Relaxed structures: I41/amd Sn(100) on Fm-3m TaN(100)

6 cells of Sn(100) on 12 of TaN(100), with [001] along [01-2]; the film is strained by +4.8% and −1.1% in the plane and −2.0% along its normal. The learned potential PET-MAD placed the film on the substrate, for up to three pairs of terminations. DFT then relaxed up to 6 Å on each side of the interface, with the rest of the substrate held and the rest of the film rigid, and the same atoms of each slab alone.

The interface (N72Sn48Ta72), relaxed in r2SCAN+rVV10:
192
Lattice="3.1032 9.3095 0 -12.4126 0 0 0 0 35.84" pbc="T T F"
N -9.587 3.003 6.62
N -6.484 3.003 6.62
N -3.381 3.003 6.62
N -0.277 3.003 6.62
N -9.587 6.106 6.62
N -6.484 6.106 6.62
N -3.381 6.106 6.62
N -0.277 6.106 6.62
N -6.484 9.209 6.62
N -3.381 9.209 6.62
N -0.277 9.209 6.62
N 2.826 9.209 6.62
Ta -11.14 1.448 6.981
Ta -8.037 1.448 6.981
Ta -4.934 1.448 6.981
Ta -1.831 1.448 6.981
Ta -8.037 4.551 6.981
Ta -4.934 4.551 6.981
Ta -1.831 4.551 6.981
Ta 1.272 4.551 6.981
Ta -8.037 7.654 6.981
Ta -4.934 7.654 6.981
Ta -1.831 7.654 6.981
Ta 1.272 7.654 6.981
Ta -9.547 3.025 8.906
Ta -6.444 3.025 8.906
Ta -3.341 3.025 8.906
Ta -0.238 3.025 8.906
Ta -9.547 6.128 8.906
Ta -6.444 6.128 8.906
Ta -3.341 6.128 8.906
Ta -0.238 6.128 8.906
Ta -6.444 9.231 8.906
Ta -3.341 9.231 8.906
Ta -0.238 9.231 8.906
Ta 2.865 9.231 8.906
N -11.098 1.476 9.157
N -7.995 1.476 9.157
N -4.892 1.476 9.157
N -1.789 1.476 9.157
N -7.995 4.58 9.157
N -4.892 4.58 9.157
N -1.789 4.58 9.157
N 1.314 4.58 9.157
N -7.995 7.683 9.157
N -4.892 7.683 9.157
N -1.789 7.683 9.157
N 1.314 7.683 9.157
N -9.61 3.011 11.161
N -6.507 3.011 11.161
N -3.404 3.011 11.161
N -0.301 3.011 11.161
N -9.61 6.114 11.161
N -6.507 6.114 11.161
N -3.404 6.114 11.161
N -0.301 6.114 11.161
N -6.507 9.217 11.161
N -3.404 9.217 11.161
N -0.301 9.217 11.161
N 2.802 9.217 11.161
Ta -11.154 1.462 11.372
Ta -8.05 1.462 11.372
Ta -4.947 1.462 11.372
Ta -1.844 1.462 11.372
Ta -8.05 4.565 11.372
Ta -4.947 4.565 11.372
Ta -1.844 4.565 11.372
Ta 1.259 4.565 11.372
Ta -8.05 7.668 11.372
Ta -4.947 7.668 11.372
Ta -1.844 7.668 11.372
Ta 1.259 7.668 11.372
Ta -6.282 3.018 13.357
Ta -3.485 3.048 13.399
Ta -0.068 3.019 13.364
Ta -9.669 3.056 13.392
Ta -9.375 6.126 13.377
Ta -3.176 6.131 13.363
Ta -6.604 6.173 13.389
Ta -0.386 6.17 13.378
Ta -6.289 9.245 13.387
Ta -0.075 9.249 13.383
Ta -3.492 9.276 13.374
Ta 2.739 9.284 13.362
N -4.905 4.752 13.522
N 1.356 7.56 13.529
N -4.87 1.341 13.59
N -11.059 1.357 13.602
N -7.998 1.639 13.603
N -1.783 1.644 13.592
N -7.959 4.446 13.594
N -1.763 4.437 13.551
N 1.318 4.746 13.551
N -4.872 7.552 13.551
N -8.002 7.857 13.594
N -1.79 7.865 13.556
N -6.338 3.005 15.588
N -0.15 3.006 15.598
N -3.346 3.098 15.625
N -3.264 5.979 15.551
N -9.526 6.061 15.613
N -6.452 6.238 15.617
N -0.311 6.313 15.558
N -0.219 9.198 15.624
N -3.419 9.292 15.607
N 2.755 9.278 15.585
N -9.592 3.086 15.669
Ta -4.912 4.633 15.727
Ta 1.332 7.641 15.744
N -6.394 9.212 15.67
Ta -11.143 1.408 15.838
Ta -4.874 1.406 15.831
Ta -7.965 1.572 15.846
Ta -1.805 1.574 15.832
Ta -7.877 4.574 15.82
Ta -1.605 4.598 15.762
Ta 1.207 4.703 15.76
Ta -4.778 7.591 15.764
Ta -8.111 7.725 15.815
Ta -1.969 7.689 15.761
Ta -3.302 0.018 17.837
Ta -9.631 2.995 17.848
Ta -3.369 2.957 17.839
N -4.914 4.585 17.845
Ta -0.187 6.048 17.785
Ta -6.551 6.125 17.835
Ta -9.442 6.16 17.834
Ta -3.393 6.247 17.782
Ta -6.341 9.281 17.848
Ta -6.354 0.061 17.856
Ta -0.332 2.928 17.851
Ta -6.596 3.087 17.86
N 1.325 4.545 17.929
N -1.846 4.582 17.882
N -4.9 7.739 17.938
N -1.73 7.716 17.884
N 1.343 7.704 17.858
Ta 3.022 9.208 17.861
N -1.753 1.401 18.063
N -11.075 1.48 18.096
N -8.007 1.498 18.113
N -4.922 1.577 18.058
N -8.081 4.566 18.062
N -7.908 7.722 18.055
Sn -3.359 6.078 20.732
Sn -0.205 6.222 20.732
Sn -6.58 2.999 20.837
Sn -0.416 3.157 20.839
Sn -3.144 9.144 20.846
Sn 3.022 9.303 20.837
Sn -3.508 2.993 20.85
Sn -9.739 3.183 20.912
Sn -6.434 6.068 20.865
Sn -9.542 6.231 20.866
Sn -6.239 9.113 20.913
Sn -0.054 9.308 20.852
Sn -11.189 1.442 23.146
Sn -7.894 1.551 23.139
Sn -9.945 4.605 23.6
Sn -6.864 4.687 23.556
Sn -0.234 6.099 23.615
Sn -3.322 6.214 23.615
Sn -9.109 7.615 23.557
Sn -6.029 7.695 23.601
Sn -4.382 3.013 23.656
Sn -1.366 3.064 23.655
Sn -2.191 9.249 23.659
Sn 0.828 9.299 23.655
Sn -11.423 0.523 26.566
Sn -1.962 0.924 26.565
Sn -4.7 2.075 26.566
Sn -7.651 2.475 26.565
Sn -10.389 3.627 26.566
Sn -0.928 4.027 26.565
Sn -3.665 5.178 26.566
Sn -6.617 5.578 26.565
Sn -9.355 6.73 26.566
Sn 0.107 7.13 26.565
Sn -2.631 8.281 26.566
Sn -5.582 8.682 26.565
Sn -5.248 0.412 29.233
Sn -8.134 1.031 29.229
Sn -10.937 1.964 29.233
Sn -1.41 2.583 29.229
Sn -4.214 3.515 29.233
Sn -7.099 4.135 29.229
Sn -9.903 5.067 29.233
Sn -0.376 5.686 29.229
Sn -3.179 6.619 29.233
Sn -6.065 7.238 29.229
Sn -8.868 8.17 29.233
Sn 0.658 8.789 29.229

The strained slab of I41/amd Sn(100) alone (Sn48), relaxed in r2SCAN+rVV10:
48
Lattice="3.1032 9.3095 0 -12.4126 0 0 0 0 21.6" pbc="T T F"
Sn -11.509 0.282 6.699
Sn -1.92 1.139 6.685
Sn -4.787 1.835 6.698
Sn -7.61 2.685 6.683
Sn -10.474 3.385 6.699
Sn -0.888 4.242 6.684
Sn -3.755 4.939 6.7
Sn -6.577 5.79 6.686
Sn -9.442 6.489 6.697
Sn 0.146 7.345 6.687
Sn -2.718 8.044 6.695
Sn -5.542 8.891 6.684
Sn -8.106 1.207 9.345
Sn -1.384 2.761 9.346
Sn -7.076 4.312 9.346
Sn -0.351 5.864 9.348
Sn -6.039 7.414 9.347
Sn 0.685 8.968 9.347
Sn -5.325 0.216 9.357
Sn -11.013 1.77 9.358
Sn -4.292 3.321 9.357
Sn -9.983 4.875 9.357
Sn -3.258 6.425 9.355
Sn -8.947 7.977 9.356
Sn -1.989 0.906 12.249
Sn -7.678 2.458 12.249
Sn -0.954 4.009 12.249
Sn -6.643 5.561 12.249
Sn 0.08 7.112 12.249
Sn -5.609 8.664 12.249
Sn -11.45 0.506 12.25
Sn -4.726 2.057 12.25
Sn -10.416 3.609 12.25
Sn -3.692 5.16 12.25
Sn -9.381 6.712 12.25
Sn -2.658 8.264 12.25
Sn -5.275 0.395 14.917
Sn -8.161 1.014 14.913
Sn -10.964 1.946 14.917
Sn -1.437 2.565 14.913
Sn -4.24 3.498 14.917
Sn -7.126 4.117 14.913
Sn -9.929 5.05 14.917
Sn -0.403 5.668 14.913
Sn -3.206 6.601 14.917
Sn -6.092 7.22 14.913
Sn -8.895 8.153 14.917
Sn 0.632 8.772 14.913
